Relaxed structures: Cmc21 Ge2ON2(010) on R-3c GaF3(01-12)

1 cell of Ge2ON2(010) on 2 of GaF3(01-12), with [001] along [01-1-1]; the film is strained by +3.8% and +1.9% in the plane and −1.5% along its normal. The learned potential PET-MAD placed the film on the substrate, for up to three pairs of terminations. DFT then relaxed up to 6 Å on each side of the interface, with the rest of the substrate held and the rest of the film rigid, and the same atoms of each slab alone.

The interface (72 F, 24 Ga, 28 Ge, 28 N and 14 O atoms), relaxed in r2SCAN+rVV10:
166
Lattice="0 5.2051 0 -9.6583 0 0 0 0 53.76" pbc="T T F"
F -7.863 4.509 6.798
F -3.034 4.509 6.798
F -6.17 2.786 8.016
F -1.341 2.786 8.016
F -5.623 0.238 8.074
F -0.794 0.238 8.074
Ga -7.199 4.38 8.407
Ga -2.37 4.38 8.407
Ga -4.832 1.753 8.746
Ga -0.003 1.753 8.746
F -8.097 0.807 9.012
F -3.268 0.807 9.012
F -8.685 3.287 9.022
F -3.856 3.287 9.022
F -6.631 4.224 10.271
F -1.802 4.224 10.271
F -5.55 1.61 10.431
F -0.721 1.61 10.431
F -8.141 2.462 11.637
F -3.312 2.462 11.637
F -8.768 5.069 11.631
F -3.938 5.069 11.631
Ga -7.233 4.059 12.077
Ga -2.404 4.059 12.077
Ga -9.652 1.45 12.154
Ga -4.822 1.45 12.154
F -6.365 0.453 12.594
F -1.536 0.453 12.594
F -5.708 3.056 12.594
F -0.879 3.056 12.594
F -9.001 1.268 13.879
F -4.172 1.268 13.879
F -7.901 3.871 13.879
F -3.072 3.871 13.879
F -6.365 2.083 15.164
F -1.536 2.083 15.164
F -5.708 4.686 15.164
F -0.879 4.686 15.164
Ga -4.829 1.087 15.645
Ga 0 1.087 15.645
Ga -7.244 3.69 15.645
Ga -2.415 3.69 15.645
F -8.122 0.091 16.126
F -3.293 0.091 16.126
F -8.78 2.693 16.126
F -3.95 2.693 16.126
F -5.487 0.906 17.411
F -0.657 0.906 17.411
F -6.586 3.508 17.411
F -1.757 3.508 17.411
F -8.122 1.721 18.696
F -3.293 1.721 18.696
F -8.78 4.324 18.696
F -3.95 4.324 18.696
Ga -4.829 0.725 19.177
Ga 0 0.725 19.177
Ga -7.244 3.327 19.177
Ga -2.415 3.327 19.177
F -5.708 2.331 19.657
F -0.879 2.331 19.657
F -6.365 4.934 19.657
F -1.536 4.934 19.657
F -9.001 0.543 20.942
F -4.172 0.543 20.942
F -7.901 3.146 20.942
F -3.072 3.146 20.942
F -6.365 1.359 22.227
F -1.536 1.359 22.227
F -5.708 3.961 22.227
F -0.879 3.961 22.227
Ga -9.653 0.365 22.659
Ga -4.826 0.361 22.669
Ga -7.236 2.961 22.748
Ga -2.406 2.959 22.743
F -3.946 1.95 23.178
F -8.779 1.956 23.171
F -8.142 4.568 23.183
F -3.311 4.559 23.188
F -5.526 0.173 24.404
F -0.709 0.205 24.383
F -6.648 2.803 24.539
F -1.813 2.791 24.541
F -8.102 1.014 25.748
F -8.778 3.586 25.728
F -3.27 1.024 25.8
F -3.931 3.608 25.801
Ga -4.838 0.023 26.1
Ga -9.648 5.201 26.054
Ga -7.275 2.611 26.419
Ga -2.395 2.614 26.407
F -5.663 1.611 26.66
F -0.791 1.585 26.701
F -6.352 4.253 26.724
F -1.495 4.297 26.656
F -8.936 4.99 27.843
F -4.251 5.034 27.883
N -7.748 2.466 28.321
N -2.693 2.601 28.323
Ge -8.471 1.008 29.071
Ge -3.686 3.845 29.156
Ge -2.064 1.547 29.652
O -5.187 3.173 29.697
Ge -6.931 3.363 29.691
O -0.363 1.181 29.832
N -7.304 5.133 29.975
N -2.964 5.183 30.09
N -2.802 2.304 31.254
N -7.352 2.465 31.283
Ge -6.86 0.718 31.573
Ge -3.517 0.636 31.695
O -5.204 0.459 32.125
O -0.287 2.985 32.225
Ge -1.97 3.23 32.615
Ge -8.28 3.28 32.644
N -7.916 5.068 32.808
N -2.424 4.984 32.876
N -7.937 2.448 34.26
N -2.328 2.45 34.256
Ge -8.288 0.645 34.415
Ge -1.973 0.654 34.417
O -0.299 0.289 34.882
O -5.128 2.895 35.008
Ge -3.458 3.248 35.473
Ge -6.803 3.256 35.471
N -7.157 5.052 35.631
N -3.108 5.051 35.627
N -7.157 2.45 37.087
N -3.108 2.448 37.09
Ge -3.459 0.645 37.246
Ge -6.802 0.654 37.247
O -5.128 0.289 37.712
O -0.298 2.895 37.838
Ge -8.287 3.248 38.303
Ge -1.974 3.256 38.301
N -7.937 5.051 38.458
N -2.328 5.052 38.462
N -7.937 2.448 39.92
N -2.328 2.45 39.917
Ge -8.288 0.645 40.076
Ge -1.973 0.654 40.077
O -0.299 0.289 40.542
O -5.128 2.895 40.669
Ge -3.458 3.248 41.133
Ge -6.803 3.256 41.132
N -7.157 5.052 41.292
N -3.108 5.051 41.288
N -3.099 2.448 42.749
N -7.158 2.451 42.747
Ge -3.445 0.646 42.906
Ge -6.812 0.65 42.907
O -5.129 0.306 43.371
O -0.299 2.857 43.558
Ge -8.289 3.262 43.958
Ge -1.967 3.257 43.96
N -7.968 5.065 44.099
N -2.287 5.059 44.097
N -7.829 2.44 45.573
N -2.428 2.435 45.573
Ge -8.24 0.63 45.789
Ge -2.018 0.627 45.787
O -0.3 0.45 46.184
Ge -6.712 3.491 46.54
Ge -3.543 3.485 46.543
O -5.129 2.775 46.84
N -7.058 5.122 46.957
N -3.2 5.118 46.954

The strained slab of Cmc21 Ge2ON2(010) alone (28 Ge, 28 N and 14 O atoms), relaxed in r2SCAN+rVV10:
70
Lattice="0 5.2051 0 -9.6583 0 0 0 0 32" pbc="T T F"
N -7.994 2.506 6.791
N -2.241 2.508 6.793
O -0.289 0.164 6.956
Ge -8.363 0.886 7.236
Ge -1.871 0.888 7.237
O -5.117 3.026 7.591
Ge -6.833 3.222 7.982
Ge -3.402 3.225 7.983
N -7.254 5.024 8.207
N -2.982 5.027 8.207
N -7.119 2.445 9.669
N -3.118 2.448 9.67
Ge -6.788 0.644 9.813
Ge -3.447 0.647 9.814
O -5.118 0.226 10.202
O -0.29 2.883 10.405
Ge -8.264 3.236 10.868
Ge -1.972 3.241 10.867
N -7.912 5.037 11.031
N -2.321 5.043 11.031
N -7.925 2.438 12.489
N -2.315 2.44 12.486
Ge -8.276 0.635 12.645
Ge -1.961 0.644 12.646
O -0.287 0.279 13.111
O -5.115 2.885 13.238
Ge -6.791 3.246 13.7
Ge -3.446 3.238 13.702
N -7.145 5.042 13.861
N -3.096 5.041 13.857
N -7.144 2.44 15.317
N -3.096 2.438 15.32
Ge -6.79 0.644 15.477
Ge -3.446 0.635 15.476
O -5.116 0.279 15.942
O -0.286 2.885 16.068
Ge -8.275 3.238 16.533
Ge -1.962 3.246 16.531
N -7.925 5.041 16.687
N -2.316 5.042 16.691
N -2.315 2.44 18.147
N -7.925 2.438 18.15
Ge -8.276 0.635 18.306
Ge -1.961 0.644 18.307
O -0.287 0.279 18.772
O -5.115 2.885 18.898
Ge -6.791 3.246 19.361
Ge -3.446 3.238 19.363
N -7.145 5.042 19.522
N -3.096 5.041 19.518
N -7.146 2.441 20.977
N -3.086 2.438 20.978
Ge -6.8 0.64 21.136
Ge -3.433 0.635 21.136
O -5.117 0.296 21.601
O -0.286 2.846 21.788
Ge -1.955 3.247 22.189
Ge -8.277 3.252 22.188
N -2.275 5.049 22.326
N -7.956 5.055 22.328
N -7.817 2.43 23.802
N -2.416 2.425 23.803
Ge -8.228 0.62 24.019
Ge -2.006 0.617 24.017
O -0.288 0.44 24.414
Ge -6.7 3.481 24.77
Ge -3.531 3.475 24.773
O -5.117 2.765 25.07
N -7.046 5.112 25.187
N -3.188 5.108 25.184

The interface (72 F, 24 Ga, 28 Ge, 28 N and 14 O atoms), relaxed in r2SCAN+rVV10:
166
Lattice="0 5.2051 0 -9.6583 0 0 0 0 56" pbc="T T F"
F -7.863 4.509 7.429
F -3.034 4.509 7.429
F -6.17 2.786 8.647
F -1.341 2.786 8.647
F -5.623 0.238 8.705
F -0.794 0.238 8.705
Ga -7.199 4.38 9.038
Ga -2.37 4.38 9.038
Ga -4.832 1.753 9.377
Ga -0.003 1.753 9.377
F -8.097 0.807 9.643
F -3.268 0.807 9.643
F -8.685 3.287 9.654
F -3.856 3.287 9.654
F -6.631 4.224 10.903
F -1.802 4.224 10.903
F -5.55 1.61 11.062
F -0.721 1.61 11.062
F -8.141 2.462 12.268
F -3.312 2.462 12.268
F -8.768 5.069 12.263
F -3.938 5.069 12.263
Ga -7.233 4.059 12.708
Ga -2.404 4.059 12.708
Ga -9.652 1.45 12.785
Ga -4.822 1.45 12.785
F -6.365 0.453 13.225
F -1.536 0.453 13.225
F -5.708 3.056 13.225
F -0.879 3.056 13.225
F -9.001 1.268 14.51
F -4.172 1.268 14.51
F -7.901 3.871 14.51
F -3.072 3.871 14.51
F -6.365 2.083 15.796
F -1.536 2.083 15.796
F -5.708 4.686 15.796
F -0.879 4.686 15.796
Ga -4.829 1.087 16.276
Ga 0 1.087 16.276
Ga -7.244 3.69 16.276
Ga -2.415 3.69 16.276
F -8.122 0.091 16.757
F -3.293 0.091 16.757
F -8.78 2.693 16.757
F -3.95 2.693 16.757
F -5.487 0.906 18.042
F -0.657 0.906 18.042
F -6.586 3.508 18.042
F -1.757 3.508 18.042
F -8.122 1.721 19.327
F -3.293 1.721 19.327
F -8.78 4.324 19.327
F -3.95 4.324 19.327
Ga -4.829 0.725 19.808
Ga 0 0.725 19.808
Ga -7.244 3.327 19.808
Ga -2.415 3.327 19.808
F -5.708 2.331 20.289
F -0.879 2.331 20.289
F -6.365 4.934 20.289
F -1.536 4.934 20.289
F -9.001 0.543 21.574
F -4.172 0.543 21.574
F -7.901 3.146 21.574
F -3.072 3.146 21.574
F -6.365 1.359 22.859
F -1.536 1.359 22.859
F -5.708 3.961 22.859
F -0.879 3.961 22.859
Ga -4.823 0.367 23.272
Ga -0.006 0.36 23.32
Ga -7.244 2.959 23.363
Ga -2.396 2.961 23.412
F -8.796 1.956 23.797
F -3.958 1.97 23.775
F -8.149 4.561 23.823
F -3.307 4.577 23.823
F -5.587 0.168 24.962
F -0.69 0.189 25.108
F -6.701 2.766 25.152
F -1.8 2.83 25.208
F -3.331 1.118 26.185
F -3.96 3.557 26.267
F -8.78 3.622 26.44
F -8.229 1.119 26.473
Ga -4.789 5.191 26.579
Ga -0.058 5.192 26.83
Ga -7.274 2.656 27.052
F -6.33 4.262 27.145
F -5.662 1.582 27.155
Ga -2.568 2.588 27.152
F -1.077 1.416 27.518
F -1.383 4.017 27.527
F -3.55 5.007 28.086
F -8.669 5.039 28.488
N -7.547 2.418 29.081
N -3.439 2.415 29.072
O -5.674 0.068 29.221
Ge -7.301 0.684 29.386
Ge -4.108 0.808 29.453
Ge -3.738 3.263 30.713
Ge -7.178 3.207 30.752
N -3.407 5.049 30.783
N -7.624 4.978 30.881
O -5.449 2.832 31.123
O -0.687 0.276 31.532
Ge -8.706 0.628 32.048
Ge -2.33 0.668 31.997
N -8.251 2.411 32.075
N -2.706 2.463 32.056
N -8.351 5.041 33.638
N -2.678 5.054 33.592
Ge -8.643 3.232 33.705
Ge -2.348 3.249 33.703
O -0.666 2.883 34.184
O -5.494 0.284 34.311
Ge -7.17 0.645 34.774
Ge -3.824 0.637 34.776
N -7.524 2.441 34.934
N -3.474 2.439 34.93
N -7.523 5.044 36.39
N -3.474 5.042 36.393
Ge -7.169 3.248 36.55
Ge -3.825 3.239 36.549
O -5.495 2.883 37.015
O -0.665 0.284 37.141
Ge -8.653 0.637 37.606
Ge -2.341 0.645 37.604
N -8.304 2.439 37.76
N -2.695 2.441 37.764
N -8.304 5.042 39.223
N -2.694 5.044 39.22
Ge -8.655 3.239 39.379
Ge -2.34 3.248 39.38
O -0.666 2.883 39.845
O -5.494 0.284 39.972
Ge -7.17 0.645 40.434
Ge -3.824 0.637 40.436
N -7.524 2.441 40.595
N -3.474 2.439 40.591
N -7.523 5.044 42.05
N -3.474 5.042 42.053
Ge -7.169 3.248 42.21
Ge -3.825 3.239 42.209
O -5.495 2.883 42.675
O -0.665 0.284 42.802
Ge -8.651 0.639 43.263
Ge -2.34 0.634 43.263
N -8.297 2.436 43.419
N -2.693 2.431 43.417
N -8.302 5.038 44.878
N -2.688 5.033 44.877
Ge -2.314 3.249 45.009
Ge -8.676 3.252 45.013
O -5.496 0.527 45.388
O -0.666 2.871 45.475
Ge -7.137 0.613 46.097
Ge -3.854 0.607 46.095
N -7.615 2.397 46.275
N -3.371 2.391 46.273
Ge -6.903 3.406 47.548
Ge -4.078 3.395 47.551
N -7.245 5.072 47.733
N -3.752 5.065 47.73
O -5.494 2.617 48.287

The strained slab of Cmc21 Ge2ON2(010) alone (28 Ge, 28 N and 14 O atoms), relaxed in r2SCAN+rVV10:
70
Lattice="0 5.2051 0 -9.6583 0 0 0 0 33.6" pbc="T T F"
O -5.85 0.005 7.046
N -7.582 2.495 7.543
N -4.116 2.493 7.545
Ge -7.267 0.821 7.736
Ge -4.433 0.819 7.738
N -7.988 5.01 9.005
N -3.712 5.008 9.006
Ge -7.49 3.232 9.183
Ge -4.209 3.23 9.184
O -1.021 0.267 9.824
O -5.85 3.179 9.898
Ge -9.029 0.661 10.274
Ge -2.671 0.659 10.275
N -8.652 2.445 10.407
N -3.047 2.443 10.408
N -8.639 5.048 11.865
N -3.061 5.045 11.867
Ge -2.696 3.249 12.023
Ge -9.003 3.252 12.022
O -1.02 2.897 12.492
O -5.849 0.298 12.618
Ge -7.524 0.658 13.081
Ge -4.179 0.651 13.083
N -7.878 2.455 13.241
N -3.829 2.453 13.237
N -7.878 5.057 14.697
N -3.829 5.055 14.7
Ge -7.523 3.261 14.857
Ge -4.18 3.253 14.856
O -5.849 2.897 15.322
O -1.019 0.298 15.448
Ge -9.008 0.651 15.913
Ge -2.695 0.658 15.911
N -8.658 2.453 16.068
N -3.049 2.455 16.072
N -8.658 5.055 17.53
N -3.049 5.057 17.527
Ge -9.009 3.253 17.686
Ge -2.694 3.261 17.687
O -1.02 2.897 18.152
O -5.849 0.298 18.279
Ge -7.524 0.658 18.742
Ge -4.179 0.651 18.744
N -7.878 2.455 18.902
N -3.829 2.453 18.898
N -7.878 5.057 20.358
N -3.829 5.055 20.361
Ge -7.523 3.261 20.518
Ge -4.18 3.253 20.517
O -5.849 2.897 20.983
O -1.019 0.298 21.109
Ge -2.694 0.647 21.57
Ge -9.005 0.652 21.57
N -8.651 2.45 21.726
N -3.047 2.444 21.724
N -3.042 5.047 23.185
N -8.656 5.051 23.185
Ge -9.03 3.266 23.32
Ge -2.669 3.263 23.316
O -5.85 0.541 23.695
O -1.02 2.885 23.782
Ge -7.491 0.626 24.404
Ge -4.208 0.621 24.402
N -7.969 2.411 24.582
N -3.725 2.405 24.58
Ge -7.258 3.42 25.855
Ge -4.432 3.409 25.858
N -7.6 5.086 26.04
N -4.107 5.079 26.038
O -5.848 2.63 26.595
